Relaxed structures: Cmcm Pd3Te2(010) on C2/c Lu2SiO5(11-1)

5 cells of Pd3Te2(010) on 2 of Lu2SiO5(11-1), with [001] along [1-10]; the film is strained by −1.8% and −4.2% in the plane and +4.0% along its normal. The learned potential PET-MAD placed the film on the substrate, for up to three pairs of terminations. DFT then relaxed up to 6 Å on each side of the interface, with the rest of the substrate held and the rest of the film rigid, and the same atoms of each slab alone.

The interface (64 Lu, 160 O, 60 Pd, 32 Si and 40 Te atoms), relaxed in r2SCAN+rVV10:
356
Lattice="7.7949 0 0 -0.3362 18.6255 0 0 0 48" pbc="T T F"
O 3.351 8.347 6.861
O 3.183 17.66 6.861
O 0.935 3.575 7.016
O 0.766 12.887 7.016
Lu 3.955 6.334 7.23
Lu 3.787 15.647 7.23
O 0.487 0.863 7.565
O 5.238 4.662 7.635
O 0.319 10.176 7.565
O 5.07 13.974 7.635
O 2.917 1.814 7.72
Lu 1.32 8.329 7.708
O 2.749 11.126 7.72
Lu 1.152 17.641 7.708
Si 1.365 2.218 7.775
Si 1.197 11.531 7.775
O 2.158 6.203 8.159
O 1.99 15.516 8.159
Lu 4.29 0.449 8.398
Lu 4.122 9.761 8.398
Lu 0.434 4.937 8.525
O 7.358 7.1 8.457
Lu 0.266 14.249 8.525
O 7.19 16.413 8.457
O 5.321 2.286 9.044
Si 5.157 3.9 9.048
O 4.708 7.141 9.007
O 5.153 11.598 9.044
Si 4.989 13.213 9.048
O 4.54 16.454 9.007
O 1.047 2.714 9.375
O 0.879 12.027 9.375
Si 6.204 7.616 9.492
O 2.409 8.711 9.482
Si 6.036 16.929 9.492
O 2.24 18.023 9.482
O 6.014 9.218 9.577
O 5.846 18.531 9.577
O 6.543 4.283 9.899
O 3.869 4.375 9.947
O 6.375 13.596 9.899
O 3.701 13.687 9.947
Lu 7.049 1.829 10.352
Lu 3.077 6.433 10.397
Lu 6.881 11.141 10.352
Lu 2.909 15.745 10.397
O 1.301 5.29 10.586
O 1.133 14.603 10.586
O 6.37 7.039 11.001
Si 2.051 9.252 10.99
O 6.202 16.352 11.001
Si 1.883 18.565 10.99
Lu 2.283 3.304 11.083
Lu 2.115 12.617 11.083
O 0.656 0.202 11.203
O 3.123 1.267 11.192
O 0.488 9.514 11.203
O 2.954 10.58 11.192
Lu 7.297 5.178 11.742
Lu 7.129 14.491 11.742
O 2.678 8.057 11.886
O 2.51 17.37 11.886
O 0.356 3.135 12.038
O 0.188 12.448 12.038
O 6.133 1.327 12.278
O 5.965 10.64 12.278
O 3.627 5.735 12.458
O 3.459 15.048 12.458
Lu 6.776 8.572 12.553
Lu 6.607 17.884 12.553
Lu 4.197 1.124 13.135
O 3.398 3.175 13.072
O 5.827 4.277 13.111
Lu 4.029 10.437 13.135
O 3.23 12.488 13.072
O 5.659 13.589 13.111
O 0.074 6.772 13.197
O -0.094 16.085 13.197
Si 4.251 4.528 13.349
Si 4.083 13.841 13.349
O 4.987 8.494 13.701
O 4.818 17.807 13.701
Lu 7.171 2.655 13.873
Lu 3.224 7.341 13.942
Lu 7.003 11.968 13.873
Lu 3.056 16.654 13.942
O 2.568 0.094 14.207
O 2.4 9.407 14.207
O 7.661 0.177 14.415
O 7.493 9.49 14.415
O 0.272 4.577 14.656
Si 0.128 6.194 14.714
O 0.103 13.89 14.656
Si -0.04 15.507 14.714
O 5.318 1.778 14.908
O 3.912 5.032 14.875
O 5.15 11.091 14.908
O 3.744 14.345 14.875
Si 1.307 0.616 15.069
O 1.164 2.233 15.127
Si 1.139 9.928 15.069
O 0.996 11.546 15.127
O 1.569 6.633 15.368
O 1.401 15.946 15.368
O 6.662 6.716 15.576
O 6.494 16.029 15.576
Lu 5.838 8.781 15.841
Lu 5.669 18.094 15.841
Lu 2.059 4.154 15.909
Lu 1.891 13.467 15.909
O 4.075 7.629 16.082
O 3.907 16.942 16.082
Si 4.979 2.282 16.433
Si 4.811 11.594 16.433
O 1.362 0.038 16.585
Lu 5.033 5.686 16.647
O 1.194 9.351 16.585
Lu 4.865 14.999 16.647
O 3.403 2.534 16.672
O 5.832 3.635 16.711
O 3.235 11.846 16.672
O 5.664 12.948 16.711
Lu 2.286 7.551 17.23
Lu 2.118 16.864 17.23
O 5.603 1.075 17.325
O 5.435 10.387 17.325
O 3.097 5.482 17.505
O 2.929 14.795 17.505
O 1.102 3.691 17.743
O 0.934 13.003 17.743
O 6.391 8.098 17.923
O 6.223 17.411 17.923
Lu 1.913 1.622 18.017
Lu 1.744 10.935 18.017
O 6.162 5.538 18.536
O 5.994 14.851 18.536
Lu 6.961 3.487 18.6
O 0.796 6.64 18.576
Lu 6.793 12.8 18.6
O 0.627 15.952 18.576
O 2.837 9.135 18.662
O 2.669 18.448 18.662
Si 7.014 6.891 18.814
Si 6.846 16.204 18.814
O 0.123 1.544 19.166
O -0.045 10.857 19.166
Lu 2.14 5.019 19.338
Lu 1.972 14.331 19.338
Lu 6.156 0.392 19.406
Lu 5.988 9.704 19.406
O 5.332 2.457 19.672
O 5.163 11.77 19.672
O 2.63 2.54 19.88
O 2.462 11.853 19.88
O 3.035 6.94 20.121
O 2.867 16.253 20.121
Si 2.892 8.557 20.178
Si 2.724 17.87 20.178
O 6.676 7.395 20.34
O 6.508 16.708 20.34
O 0.287 4.141 20.372
O 0.119 13.454 20.372
Si 4.071 2.979 20.534
Si 3.903 12.291 20.534
O 3.927 4.596 20.591
O 3.759 13.909 20.591
O 4.333 8.996 20.832
O 4.165 18.309 20.832
O 1.631 9.079 21.04
O 1.463 18.392 21.04
Lu 0.974 1.832 21.306
Lu 0.806 11.145 21.306
Lu 4.822 6.518 21.374
Lu 4.654 15.83 21.374
O 7.007 0.679 21.547
O 6.839 9.992 21.547
Si -0.052 4.645 21.898
Si -0.22 13.957 21.898
O 4.125 2.401 22.05
O 6.167 4.897 22.137
Lu 0.002 8.049 22.112
O 3.957 11.714 22.05
O 5.999 14.209 22.137
Lu -0.166 17.362 22.112
O 0.801 5.998 22.176
O 0.633 15.311 22.176
Lu 5.218 0.601 22.695
Lu 5.05 9.914 22.695
O 0.571 3.438 22.79
O 0.403 12.751 22.79
O 5.87 7.844 22.968
O 5.69 17.155 22.975
O 3.852 6.043 23.194
O 3.715 15.336 23.211
O 1.524 1.137 23.364
O 1.351 10.447 23.356
Lu 4.686 3.989 23.452
Lu 4.546 13.303 23.489
O 3.555 8.943 23.975
O 0.973 17.203 23.991
O 5.726 2.176 24.142
Lu 1.915 5.845 24.088
O 1.07 7.925 24.09
Lu 1.758 15.155 24.054
O 3.396 18.326 24.061
Si 2.007 9.254 24.238
O 5.435 11.443 24.208
Si 1.814 18.562 24.258
O 2.877 3.896 24.599
O 2.729 13.183 24.632
Lu 4.914 7.329 24.816
Lu 1.095 2.742 24.858
Lu 0.947 12.052 24.859
Lu 4.759 16.709 24.854
O 0.326 4.809 25.187
O 0.175 14.128 25.196
O 5.423 4.881 25.293
O 5.294 14.12 25.417
O 5.788 9.268 25.647
O 5.712 18.618 25.569
Si 5.837 1.603 25.661
Si 5.61 10.877 25.72
O 1.764 0.459 25.771
O 3.098 6.442 25.822
O 1.721 9.812 25.752
O 2.917 15.759 25.76
O 6.666 6.897 26.046
Si 6.839 5.283 26.084
Si 6.721 14.607 26.136
O 6.511 16.221 26.121
O 7.09 11.384 26.205
O 7.265 2.106 26.272
O 4.559 2.102 26.544
Lu 3.735 4.203 26.602
Lu -0.044 8.688 26.607
Lu 3.517 13.49 26.625
O 4.423 11.415 26.712
Lu -0.321 18.086 26.869
O 2.014 3.003 27.005
O 1.815 12.265 27.077
Si 2.651 16.324 27.294
Si 2.777 6.92 27.394
O 3.572 17.685 27.358
Lu 2.898 0.998 27.508
O 6.813 4.595 27.528
O 1.205 7.238 27.522
O 1.124 16.719 27.548
O 3.637 8.3 27.594
Lu 2.716 10.25 27.629
O 6.859 13.953 27.619
Lu 0.231 2.976 28.107
Lu 0.012 12.056 28.082
O 3.25 15.023 28.083
O 3.356 5.613 28.169
O 0.649 9.959 28.2
O 0.883 0.912 28.264
Pd 5.035 17.985 28.93
Pd 4.773 8.461 29.5
Pd 7.004 15.397 29.471
Pd -0.091 7.956 29.641
Pd 4.412 4.328 29.825
Te 5.486 1.95 29.894
Pd 4.929 11.34 29.948
Pd 4.286 15.446 30.002
Pd 7.635 0.394 30.108
Te 1.91 3.907 30.71
Te 2.436 11.593 30.748
Te 2.682 0.315 30.787
Te 6.12 6.12 30.761
Te 2.382 7.762 30.806
Pd -0.198 11.68 30.772
Te 1.713 15.413 30.798
Te 5.868 13.572 31.022
Pd 6.955 3.663 31.156
Te 6.305 9.5 31.184
Te 6.024 17.103 31.157
Pd 3.946 2.342 32.073
Pd 0.802 5.916 32.063
Pd 1.081 1.884 32.175
Pd 3.624 5.841 32.188
Pd 1.01 9.591 32.228
Pd 3.759 9.632 32.209
Pd 3.426 13.622 32.187
Pd 3.503 17.057 32.237
Pd 0.705 17.407 32.228
Pd 0.681 13.614 32.377
Pd 6.175 5.972 33.557
Pd 6.296 2.288 33.676
Pd 6.036 13.44 33.766
Pd 5.982 17.123 33.834
Pd 6.136 9.59 33.861
Te 4.367 0.428 34.194
Te 0.37 4.089 34.239
Te 4.312 4.088 34.205
Te 0.374 7.758 34.213
Te 4.179 7.755 34.228
Te 0.266 11.53 34.215
Te 4.155 11.531 34.209
Te 0.417 0.434 34.332
Te 0.191 15.323 34.348
Te 4.028 15.274 34.307
Pd 2.393 2.27 34.781
Pd 2.301 5.896 34.808
Pd 2.257 9.652 34.82
Pd 2.152 13.379 34.836
Pd 2.101 17.189 34.807
Pd 4.828 2.246 36.362
Pd 7.677 2.248 36.362
Pd 4.761 5.971 36.362
Pd 7.61 5.974 36.362
Pd 4.694 9.696 36.362
Pd 7.543 9.699 36.362
Pd 4.626 13.421 36.362
Pd 7.475 13.424 36.362
Pd 4.559 17.146 36.362
Pd 7.408 17.149 36.362
Te 2.355 2.249 37.48
Te 2.288 5.974 37.48
Te 2.22 9.7 37.48
Te 2.153 13.425 37.48
Te 2.086 17.15 37.48
Te 6.284 0.386 37.663
Te 6.217 4.111 37.663
Te 6.15 7.836 37.663
Te 6.082 11.561 37.663
Te 6.015 15.286 37.663
Pd 0.93 0.366 38.796
Pd 3.84 0.409 38.797
Pd 0.863 4.091 38.796
Pd 3.772 4.134 38.797
Pd 0.796 7.816 38.796
Pd 3.705 7.859 38.797
Pd 0.729 11.541 38.796
Pd 3.638 11.584 38.797
Pd 0.662 15.266 38.796
Pd 3.571 15.309 38.797
Pd 6.284 0.39 40.297
Pd 6.217 4.115 40.297
Pd 6.15 7.84 40.297
Pd 6.083 11.565 40.297
Pd 6.015 15.29 40.297
Te 0.395 2.242 40.983
Te 4.308 2.264 40.975
Te 0.328 5.967 40.983
Te 4.24 5.989 40.975
Te 0.261 9.693 40.983
Te 4.173 9.715 40.975
Te 0.193 13.418 40.983
Te 4.106 13.44 40.975
Te 0.126 17.143 40.983
Te 4.039 17.165 40.975
Pd 2.384 0.392 41.12
Pd 2.317 4.117 41.12
Pd 2.249 7.842 41.12
Pd 2.182 11.567 41.12
Pd 2.115 15.292 41.12

The strained slab of Cmcm Pd3Te2(010) alone (60 Pd and 40 Te atoms), relaxed in r2SCAN+rVV10:
100
Lattice="7.7949 0 0 -0.3362 18.6255 0 0 0 25.92" pbc="T T F"
Te 6.185 2.236 6.708
Pd 4.616 11.521 8.337
Pd 7.417 11.558 8.339
Pd 4.863 0.804 8.425
Pd 7.595 0.81 8.376
Pd 4.772 3.654 8.38
Pd 7.504 3.66 8.435
Pd 4.694 7.676 8.364
Pd 7.472 7.713 8.379
Pd 4.559 15.383 8.383
Pd 7.337 15.424 8.367
Te 2.33 0.457 8.855
Te 2.242 4.007 8.863
Te 2.188 7.724 8.931
Te 2.048 15.367 8.934
Te 2.119 11.545 8.957
Te 6.113 5.699 9.244
Te 6.047 9.628 9.296
Te 5.986 13.46 9.28
Te 5.915 17.396 9.251
Pd 0.8 5.782 10.321
Pd 3.639 5.785 10.335
Pd 0.596 17.311 10.332
Pd 3.433 17.309 10.321
Pd 0.755 9.637 10.384
Pd 3.542 9.633 10.388
Pd 0.694 13.457 10.388
Pd 3.484 13.454 10.383
Pd 0.911 2.221 10.498
Pd 3.666 2.236 10.497
Pd 6.185 2.216 11.933
Pd 6.117 5.963 11.942
Pd 5.915 17.144 11.947
Pd 6.051 9.661 11.982
Pd 5.98 13.423 11.968
Te 0.366 0.395 12.432
Te 4.271 0.398 12.421
Te 0.284 4.064 12.412
Te 4.227 4.067 12.422
Te 0.274 7.785 12.425
Te 4.103 7.791 12.426
Te 0.195 11.544 12.409
Te 4.042 11.547 12.408
Te 0.121 15.297 12.422
Te 3.975 15.303 12.421
Pd 2.287 2.249 13.031
Pd 2.223 5.893 12.956
Pd 2.152 9.679 12.977
Pd 2.085 13.417 12.978
Pd 2.014 17.173 12.956
Pd 4.76 2.229 14.539
Pd 7.609 2.232 14.539
Pd 4.693 5.954 14.539
Pd 7.542 5.957 14.539
Pd 4.626 9.68 14.539
Pd 7.475 9.682 14.539
Pd 4.558 13.405 14.539
Pd 7.407 13.408 14.539
Pd 4.491 17.13 14.539
Pd 7.34 17.133 14.539
Te 2.287 2.233 15.657
Te 2.22 5.958 15.657
Te 2.152 9.683 15.657
Te 2.085 13.408 15.657
Te 2.018 17.134 15.657
Te 6.216 0.369 15.84
Te 6.149 4.095 15.84
Te 6.082 7.82 15.84
Te 6.014 11.545 15.84
Te 5.947 15.27 15.84
Pd 0.862 0.35 16.973
Pd 3.772 0.393 16.974
Pd 0.795 4.075 16.973
Pd 3.704 4.118 16.974
Pd 0.728 7.8 16.973
Pd 3.637 7.843 16.974
Pd 0.661 11.525 16.973
Pd 3.57 11.568 16.974
Pd 0.594 15.25 16.973
Pd 3.503 15.293 16.974
Pd 6.216 0.374 18.474
Pd 6.149 4.099 18.474
Pd 6.082 7.824 18.474
Pd 6.015 11.549 18.474
Pd 5.947 15.274 18.474
Te 0.327 2.226 19.16
Te 4.24 2.248 19.152
Te 0.26 5.951 19.16
Te 4.172 5.973 19.152
Te 0.193 9.676 19.16
Te 4.105 9.698 19.152
Te 0.125 13.401 19.16
Te 4.038 13.424 19.152
Te 0.058 17.127 19.16
Te 3.971 17.149 19.152
Pd 2.316 0.376 19.297
Pd 2.249 4.101 19.297
Pd 2.181 7.826 19.297
Pd 2.114 11.551 19.297
Pd 2.047 15.276 19.297

The interface (64 Lu, 160 O, 60 Pd, 32 Si and 40 Te atoms), relaxed in r2SCAN+rVV10:
356
Lattice="7.7949 0 0 -0.3362 18.6255 0 0 0 48" pbc="T T F"
O 3.351 8.347 6.704
O 3.183 17.66 6.704
O 0.935 3.575 6.859
O 0.766 12.887 6.859
Lu 3.955 6.334 7.073
Lu 3.787 15.647 7.073
O 0.487 0.863 7.408
O 0.319 10.176 7.408
O 5.238 4.662 7.478
O 5.07 13.974 7.478
O 2.917 1.814 7.563
Si 1.365 2.218 7.617
Lu 1.32 8.329 7.551
O 2.749 11.126 7.563
Si 1.197 11.531 7.617
Lu 1.152 17.641 7.551
O 2.158 6.203 8.002
O 1.99 15.516 8.002
Lu 4.29 0.449 8.241
Lu 4.122 9.761 8.241
O 7.358 7.1 8.3
O 7.19 16.413 8.3
Lu 0.434 4.937 8.368
Lu 0.266 14.249 8.368
O 5.321 2.286 8.887
Si 5.157 3.9 8.891
O 4.708 7.141 8.85
O 5.153 11.598 8.887
Si 4.989 13.213 8.891
O 4.54 16.454 8.85
O 1.047 2.714 9.218
O 0.879 12.027 9.218
Si 6.204 7.616 9.335
O 2.409 8.711 9.325
Si 6.036 16.929 9.335
O 2.24 18.023 9.325
O 6.014 9.218 9.419
O 5.846 18.531 9.419
O 6.543 4.283 9.742
O 6.375 13.596 9.742
O 3.869 4.375 9.79
O 3.701 13.687 9.79
Lu 7.049 1.829 10.195
Lu 3.077 6.433 10.24
Lu 6.881 11.141 10.195
Lu 2.909 15.745 10.24
O 1.301 5.29 10.429
O 1.133 14.603 10.429
O 6.37 7.039 10.844
Si 2.051 9.252 10.833
O 6.202 16.352 10.844
Si 1.883 18.565 10.833
Lu 2.283 3.304 10.926
Lu 2.115 12.617 10.926
O 0.656 0.202 11.046
O 3.123 1.267 11.035
O 0.488 9.514 11.046
O 2.954 10.58 11.035
Lu 7.297 5.178 11.585
Lu 7.129 14.491 11.585
O 2.678 8.057 11.729
O 2.51 17.37 11.729
O 0.356 3.135 11.881
O 0.188 12.448 11.881
O 6.133 1.327 12.121
O 5.965 10.64 12.121
O 3.627 5.735 12.301
O 3.459 15.048 12.301
Lu 6.776 8.572 12.396
Lu 6.607 17.884 12.396
O 3.398 3.175 12.914
O 3.23 12.488 12.914
Lu 4.197 1.124 12.978
O 5.827 4.277 12.954
O 0.074 6.772 13.04
Lu 4.029 10.437 12.978
O 5.659 13.589 12.954
O -0.094 16.085 13.04
Si 4.251 4.528 13.192
Si 4.083 13.841 13.192
O 4.987 8.494 13.544
O 4.818 17.807 13.544
Lu 7.171 2.655 13.716
Lu 7.003 11.968 13.716
Lu 3.224 7.341 13.784
Lu 3.056 16.654 13.784
O 2.568 0.094 14.05
O 2.4 9.407 14.05
O 7.661 0.177 14.258
O 7.493 9.49 14.258
O 0.272 4.577 14.499
O 0.103 13.89 14.499
Si 0.128 6.194 14.557
Si -0.04 15.507 14.557
O 3.912 5.032 14.718
O 3.744 14.345 14.718
O 5.318 1.778 14.75
O 5.15 11.091 14.75
Si 1.307 0.616 14.912
Si 1.139 9.928 14.912
O 1.164 2.233 14.97
O 0.996 11.546 14.97
O 1.569 6.633 15.21
O 1.401 15.946 15.21
O 6.662 6.716 15.418
O 6.494 16.029 15.418
Lu 5.838 8.781 15.684
Lu 5.669 18.094 15.684
Lu 2.059 4.154 15.752
Lu 1.891 13.467 15.752
O 4.075 7.629 15.925
O 3.907 16.942 15.925
Si 4.979 2.282 16.276
Si 4.811 11.594 16.276
O 1.362 0.038 16.428
O 1.194 9.351 16.428
O 3.403 2.534 16.515
Lu 5.033 5.686 16.49
O 3.235 11.846 16.515
Lu 4.865 14.999 16.49
O 5.832 3.635 16.554
O 5.664 12.948 16.554
Lu 2.286 7.551 17.073
Lu 2.118 16.864 17.073
O 5.603 1.075 17.168
O 5.435 10.387 17.168
O 3.097 5.482 17.348
O 2.929 14.795 17.348
O 1.102 3.691 17.585
O 0.934 13.003 17.585
O 6.391 8.098 17.765
O 6.223 17.411 17.765
Lu 1.913 1.622 17.86
Lu 1.744 10.935 17.86
Lu 6.961 3.487 18.443
O 6.162 5.538 18.379
O 0.796 6.64 18.419
Lu 6.793 12.8 18.443
O 5.994 14.851 18.379
O 0.627 15.952 18.419
O 2.837 9.135 18.505
O 2.669 18.448 18.505
Si 7.014 6.891 18.657
Si 6.846 16.204 18.657
O 0.123 1.544 19.009
O -0.045 10.857 19.009
Lu 6.156 0.392 19.249
Lu 2.14 5.019 19.181
Lu 5.988 9.704 19.249
Lu 1.972 14.331 19.181
O 5.332 2.457 19.515
O 5.163 11.77 19.515
O 2.63 2.54 19.723
O 2.462 11.853 19.723
O 3.035 6.94 19.964
Si 2.892 8.557 20.021
O 2.867 16.253 19.964
Si 2.724 17.87 20.021
O 0.287 4.141 20.215
O 6.676 7.395 20.183
O 0.119 13.454 20.215
O 6.508 16.708 20.183
Si 4.071 2.979 20.377
O 3.927 4.596 20.434
Si 3.903 12.291 20.377
O 3.759 13.909 20.434
O 4.333 8.996 20.675
O 4.165 18.309 20.675
O 1.631 9.079 20.883
O 1.463 18.392 20.883
Lu 0.974 1.832 21.149
Lu 0.806 11.145 21.149
Lu 4.822 6.518 21.217
Lu 4.654 15.83 21.217
O 7.007 0.679 21.389
O 6.839 9.992 21.389
Si -0.052 4.645 21.741
Si -0.22 13.957 21.741
O 4.125 2.401 21.893
O 3.957 11.714 21.893
O 6.167 4.897 21.979
O 0.801 5.998 22.019
Lu 0.002 8.049 21.955
O 5.999 14.209 21.979
O 0.633 15.311 22.019
Lu -0.166 17.362 21.955
Lu 5.218 0.601 22.538
Lu 5.05 9.914 22.538
O 0.571 3.438 22.632
O 0.403 12.751 22.632
O 5.879 7.842 22.804
O 5.692 17.15 22.824
O 3.847 6.046 23.039
O 3.688 15.332 23.035
O 1.538 1.143 23.176
O 1.359 10.449 23.198
Lu 4.68 3.998 23.289
Lu 4.532 13.308 23.324
O 3.563 8.932 23.805
O 1.065 7.936 23.941
Lu 1.75 15.142 23.9
O 0.961 17.209 23.86
O 3.394 18.306 23.871
O 5.646 2.181 24.011
Lu 1.923 5.879 23.966
O 5.464 11.437 24.046
Si 2.019 9.256 24.071
Si 1.823 18.568 24.072
O 2.893 3.918 24.481
O 2.733 13.173 24.487
Lu 4.96 7.318 24.65
Lu 1.123 2.744 24.689
Lu 0.95 12.065 24.695
Lu 4.752 16.707 24.724
O 0.346 4.818 25.072
O 5.442 4.887 25.128
O 0.162 14.118 25.053
O 5.267 14.174 25.185
O 5.74 18.617 25.371
Si 5.833 1.588 25.51
O 5.77 9.259 25.534
O 1.775 0.512 25.563
O 1.755 9.812 25.591
Si 5.634 10.879 25.562
O 2.925 15.664 25.612
O 3.166 6.534 25.678
Si 6.844 5.27 25.965
O 6.657 6.889 25.959
O 7.128 11.344 26.047
Si 6.682 14.582 25.973
O 6.509 16.202 25.992
O 7.285 2.101 26.055
O 4.617 2.084 26.489
Lu 3.778 4.167 26.456
Lu -0.013 8.694 26.488
O 4.449 11.45 26.537
Lu 3.556 13.561 26.491
Lu -0.263 18.06 26.616
O 2.036 2.989 26.888
O 1.837 12.338 26.951
O 3.607 17.716 26.996
Si 2.703 16.375 27.092
Si 2.772 6.948 27.245
Lu 2.887 0.936 27.348
O 1.199 7.206 27.3
O 6.765 4.518 27.383
Lu 2.743 10.315 27.412
O 6.673 13.819 27.393
O 1.177 16.746 27.36
O 3.551 8.33 27.672
Lu 0.223 2.852 27.905
Lu 0.02 12.115 27.922
O 3.34 5.594 27.979
O 0.69 10.053 28.003
O 3.331 15.153 27.985
O 0.848 0.822 28.084
Te 5.515 17.842 29.392
Pd 3.677 8.434 29.94
Pd 3.801 4.857 30.036
Pd 3.676 15.935 30.05
Pd 3.916 0.881 30.172
Te 5.706 10.357 30.209
Pd 3.738 12.126 30.189
Te 5.791 2.806 30.421
Te 5.79 6.603 30.395
Te 1.791 13.903 30.41
Te 2.006 2.92 30.538
Te 5.662 14.079 30.516
Te 1.578 17.732 30.494
Te 1.705 6.662 30.566
Te 1.725 10.347 30.589
Pd 7.498 0.646 31.018
Pd 7.692 4.691 31.031
Pd 7.553 12.23 31.031
Pd 7.099 16.473 31.039
Pd 7.595 8.474 31.097
Pd 5.064 8.517 32.322
Pd 2.033 15.856 32.424
Pd 2.343 0.993 32.498
Pd 5.232 4.767 32.461
Pd 2.373 4.85 32.519
Pd 4.904 15.774 32.512
Pd 2.228 8.506 32.584
Pd 2.214 12.131 32.596
Pd 5.149 12.361 32.627
Pd 5.256 1.218 32.653
Te 7.711 1.074 33.661
Te 7.674 4.794 33.696
Te 7.494 8.547 33.739
Te 7.381 16.052 33.656
Te 3.799 6.679 33.837
Te 3.763 10.366 33.849
Te -0.221 12.301 33.753
Te 3.536 17.793 33.771
Te 3.712 2.958 33.889
Te 3.488 14.075 33.911
Pd 1.248 2.928 35.023
Pd 6.217 2.954 34.984
Pd 6.237 6.599 35.033
Pd 1.278 6.733 34.967
Pd 1.242 10.392 34.957
Pd 6.189 10.485 35.048
Pd 6.001 14.145 34.999
Pd 1.034 14.272 35.018
Pd 1.072 17.888 34.983
Pd 5.993 17.904 35.015
Pd 3.785 2.973 36.571
Pd 3.717 6.698 36.571
Pd 3.65 10.423 36.571
Pd 3.583 14.148 36.571
Pd 3.516 17.873 36.571
Te 1.886 1.11 37.093
Te 5.752 1.112 37.097
Te 1.819 4.835 37.093
Te 5.685 4.837 37.097
Te 1.751 8.56 37.093
Te 5.618 8.562 37.097
Te 1.684 12.285 37.093
Te 5.55 12.287 37.097
Te 1.617 16.01 37.093
Te 5.483 16.013 37.097
Pd 7.68 2.976 37.558
Pd 7.613 6.701 37.558
Pd 7.546 10.426 37.558
Pd 7.479 14.151 37.558
Pd 7.411 17.876 37.558
Pd 2.397 2.974 39.146
Pd 5.17 2.97 39.147
Pd 2.329 6.699 39.146
Pd 5.102 6.695 39.147
Pd 2.262 10.424 39.146
Pd 5.035 10.42 39.147
Pd 2.195 14.149 39.146
Pd 4.968 14.145 39.147
Pd 2.128 17.874 39.146
Pd 4.9 17.87 39.147
Te 7.683 2.969 40.237
Te 7.615 6.694 40.237
Te 7.548 10.419 40.237
Te 7.481 14.145 40.237
Te 7.413 17.87 40.237
Te 3.826 1.108 40.653
Te 3.758 4.833 40.653
Te 3.691 8.558 40.653
Te 3.624 12.283 40.653
Te 3.557 16.008 40.653
Pd 1.33 1.128 41.264
Pd 6.316 1.084 41.277
Pd 6.249 4.809 41.277
Pd 1.263 4.853 41.264
Pd 6.182 8.535 41.277
Pd 1.196 8.578 41.264
Pd 1.129 12.303 41.264
Pd 6.114 12.26 41.277
Pd 1.061 16.028 41.264
Pd 6.047 15.985 41.277

The strained slab of Cmcm Pd3Te2(010) alone (60 Pd and 40 Te atoms), relaxed in r2SCAN+rVV10:
100
Lattice="7.7949 0 0 -0.3362 18.6255 0 0 0 25.6" pbc="T T F"
Te 6.189 10.873 6.712
Te 5.704 17.914 6.986
Pd 4.054 12.156 7.717
Pd 4.076 0.919 7.796
Te 2.163 2.901 7.899
Pd 4.005 4.886 7.857
Te 1.998 10.341 7.87
Pd 3.866 16.194 7.882
Te 1.703 17.812 7.903
Te 1.982 6.525 8.007
Pd 4.531 9.393 8.045
Te 2.122 14.034 7.959
Te 5.823 6.899 8.097
Te 5.973 2.965 8.152
Te 5.871 14.185 8.186
Pd 7.662 0.7 8.625
Pd 7.318 9.255 8.569
Pd -0.157 12.07 8.59
Pd -0.053 5.019 8.672
Pd 7.247 16.526 8.711
Pd 2.538 8.489 9.809
Pd 2.409 1.183 10.022
Pd 2.354 12.153 9.959
Pd 2.124 15.866 10.005
Pd 2.374 4.571 10.094
Pd 5.377 1.202 10.212
Pd 5.235 12.391 10.246
Pd 5.353 4.852 10.275
Pd 5.085 15.774 10.32
Pd 5.352 8.25 10.413
Te 0.064 8.598 11.133
Te -0.105 12.244 11.246
Te 0.015 1.047 11.263
Te -0.01 4.826 11.323
Te -0.245 15.998 11.282
Te 3.834 10.326 11.379
Te 3.572 17.823 11.368
Te 3.88 2.919 11.488
Te 3.635 6.583 11.459
Te 3.515 14.05 11.481
Pd 6.285 10.331 12.529
Pd 1.346 10.449 12.545
Pd 1.397 2.92 12.575
Pd 6.367 2.941 12.598
Pd 6.192 6.616 12.605
Pd 6.075 14.084 12.592
Pd 1.091 14.165 12.645
Pd 6.032 17.81 12.552
Pd 1.111 17.87 12.594
Pd 1.207 6.733 12.657
Pd 3.843 2.933 14.152
Pd 3.776 6.658 14.152
Pd 3.709 10.383 14.152
Pd 3.641 14.108 14.152
Pd 3.574 17.834 14.152
Te 1.944 1.071 14.674
Te 5.811 1.073 14.678
Te 1.877 4.796 14.674
Te 5.743 4.798 14.678
Te 1.81 8.521 14.674
Te 5.676 8.523 14.678
Te 1.743 12.246 14.674
Te 5.609 12.248 14.678
Te 1.675 15.971 14.674
Te 5.542 15.973 14.678
Pd 7.739 2.936 15.139
Pd 7.672 6.661 15.139
Pd 7.604 10.386 15.139
Pd 7.537 14.111 15.139
Pd 7.47 17.837 15.139
Pd 2.455 2.934 16.727
Pd 5.228 2.93 16.727
Pd 2.388 6.66 16.727
Pd 5.161 6.655 16.727
Pd 2.321 10.385 16.727
Pd 5.093 10.38 16.727
Pd 2.253 14.11 16.727
Pd 5.026 14.106 16.727
Pd 2.186 17.835 16.727
Pd 4.959 17.831 16.727
Te 7.741 2.93 17.818
Te 7.674 6.655 17.818
Te 7.606 10.38 17.818
Te 7.539 14.105 17.818
Te 7.472 17.83 17.818
Te 3.884 1.068 18.233
Te 3.817 4.793 18.233
Te 3.75 8.519 18.233
Te 3.682 12.244 18.233
Te 3.615 15.969 18.233
Pd 1.389 1.088 18.844
Pd 1.321 4.813 18.844
Pd 1.254 8.538 18.844
Pd 1.187 12.264 18.844
Pd 1.12 15.989 18.844
Pd 6.375 1.045 18.858
Pd 6.307 4.77 18.858
Pd 6.24 8.495 18.858
Pd 6.173 12.22 18.858
Pd 6.106 15.945 18.858
